Relaxed structures: LaAl0.5Y0.5O3/SrZrO3 on KTa0.25Nb0.75O3(001)

Each layer is strained to the substrate's lattice, and an alloy is one ordered cell. In a superlattice, the layers' middles were held while the interfaces relaxed.

Bulk LaAl0.5Y0.5O3, strained in its (001) plane, started from a⁻a⁻c⁺ tilts (LaAl0.5Y0.5O3), relaxed in r2SCAN:
{"group": "P2_1/c", "cell": {"a": 5.649, "b": 5.649, "c": 9.821, "beta": 124.13}, "sites": [["Al", "2b", 0.5, 0, 0], ["La", "4e", 0.2639, 0.035, 0.2524], ["O", "4e", 0.1753, 0.0237, 0.7681], ["O", "4e", 0.2824, 0.6944, 0.5502], ["O", "4e", 0.3611, 0.2257, 0.5507], ["Y", "2c", 0, 0, 0.5]]}

Bulk LaAl0.5Y0.5O3, strained in its (001) plane, started from a⁻a⁻c⁻ tilts (LaAl0.5Y0.5O3), relaxed in r2SCAN:
{"group": "C2/m", "cell": {"a": 9.77, "b": 5.649, "c": 5.649, "beta": 123.56}, "sites": [["Al", "2c", 0, 0, 0.5], ["La", "4i", 0.2465, 0.5, 0.7305], ["O", "4i", 0.2317, 0, 0.8316], ["O", "8j", 0.0565, 0.2354, 0.3281], ["Y", "2b", 0, 0.5, 0]]}

Bulk SrZrO3, strained in its (001) plane, started from a⁻a⁻c⁺ tilts (SrZrO3), relaxed in r2SCAN:
{"group": "Pnma", "cell": {"a": 5.649, "b": 8.402, "c": 5.649}, "sites": [["O", "4c", 0.0143, 0.25, 0.0588], ["O", "8d", 0.1964, 0.0311, 0.6963], ["Sr", "4c", 0.0278, 0.75, 0.4971], ["Zr", "4a", 0, 0, 0]]}

Bulk SrZrO3, strained in its (001) plane, started from a⁻a⁻c⁻ tilts (SrZrO3), relaxed in r2SCAN:
{"group": "C2/c", "cell": {"a": 10.157, "b": 5.649, "c": 5.649, "beta": 123.67}, "sites": [["O", "4e", 0, 0.2686, 0.25], ["O", "8f", 0.2423, 0.0644, 0.1779], ["Sr", "4e", 0, 0.2541, 0.75], ["Zr", "4d", 0.25, 0.25, 0.5]]}

A superlattice of the two layers (6 Al, 11 La, 72 O, 13 Sr, 5 Y and 13 Zr atoms), relaxed in r2SCAN:
120
Lattice="5.649 0 0 0 5.649 0 0.383 -0.0556 49.8304" pbc="T T T"
O 4.244 1.269 0.283
O 4.384 4.193 0.296
O 0.464 0.062 1.854
La 5.634 2.7 1.909
La 2.881 5.492 1.95
O 2.403 2.911 2.057
O 3.92 1.255 3.609
O 4.41 3.898 3.595
Y 0.044 0.011 4.018
Al 2.906 2.823 4.016
O 1.364 1.754 4.405
O 1.845 4.389 4.384
O 3.44 2.691 5.923
La 2.851 0.195 6.041
La 0.17 3.022 6.094
O 5.229 5.509 6.217
O 1.204 1.549 7.718
O 1.645 4.551 7.722
Al 0.139 0 8.13
Y 2.964 2.825 8.13
O 4.283 1.098 8.538
O 4.724 4.1 8.542
O 0.696 0.134 10.016
La 0.109 2.627 10.143
La 3.063 5.451 10.182
O 2.477 2.958 10.309
O 4.098 1.275 11.783
O 4.539 3.923 11.787
Y 0.209 0 12.195
Al 3.033 2.825 12.195
O 1.528 1.726 12.603
O 1.969 4.374 12.607
O 3.59 2.691 14.081
La 3.003 0.198 14.208
La 0.309 3.022 14.247
O 5.371 5.515 14.374
O 1.342 1.554 15.837
O 1.783 4.553 15.846
Al 0.279 0.006 16.26
Y 3.104 2.829 16.259
O 4.423 1.102 16.678
O 4.863 4.107 16.685
O 0.839 0.142 18.133
La 0.249 2.642 18.287
La 3.204 5.465 18.338
O 2.628 2.943 18.422
O 4.243 1.31 19.957
O 4.658 3.923 19.967
Y 0.363 0.002 20.302
Al 3.13 2.829 20.312
O 1.641 1.739 20.708
O 2.05 4.323 20.678
Sr 3.155 0.184 22.309
La 0.412 3.011 22.297
O 3.655 2.754 22.364
O 5.631 5.49 22.474
O 1.469 1.747 24.14
O 2.099 4.539 24.243
Zr 3.251 2.843 24.429
Zr 0.354 0.021 24.496
O 4.27 1.07 24.724
O 4.993 3.87 24.695
O 0.626 0.033 26.595
Sr 0.419 2.794 26.618
O 2.974 2.832 26.573
Sr 3.175 5.61 26.615
O 4.963 1.731 28.597
O 4.29 4.55 28.58
Zr 0.397 -0.022 28.707
Zr 3.198 2.798 28.687
O 2.168 1.023 28.816
O 1.432 3.851 28.807
O 0.253 -0.011 30.811
Sr 0.348 2.793 30.819
O 3.338 2.823 30.806
Sr 3.246 5.611 30.82
Zr 0.383 -0.021 32.924
O 1.432 1.755 32.859
Zr 3.207 2.803 32.924
O 2.159 4.579 32.859
O 4.256 1.027 32.989
O 4.983 3.852 32.989
O 0.488 -0.026 35.037
Sr 3.185 -0.026 35.037
Sr 0.406 2.799 35.037
O 3.102 2.799 35.037
O 4.983 1.746 37.085
O 4.256 4.57 37.085
Zr 0.383 -0.03 37.151
O 2.159 1.019 37.216
Zr 3.207 2.795 37.151
O 1.432 3.843 37.216
Sr 3.23 -0.034 39.264
O 5.927 -0.034 39.264
Sr 0.36 2.79 39.264
O 3.313 2.79 39.264
O 1.431 1.74 41.317
O 2.162 4.562 41.319
Zr 0.388 -0.036 41.422
Zr 3.205 2.787 41.391
O 4.262 1.016 41.476
O 4.977 3.841 41.48
Sr 3.173 -0.027 43.529
Sr 0.419 2.801 43.53
O 3.054 2.759 43.525
O 0.544 5.592 43.545
O 4.993 1.727 45.525
O 4.258 4.554 45.517
Zr 3.23 2.772 45.628
Zr 0.366 -0.051 45.73
O 2.135 1.032 45.828
O 1.47 3.851 45.809
O 3.504 2.8 47.746
Sr 0.398 2.738 47.792
Sr 3.207 5.54 47.793
O 5.778 5.582 47.839
O 1.691 1.357 49.584
O 1.821 4.27 49.602
Zr 3.181 2.729 49.773
Al 0.437 5.563 49.766
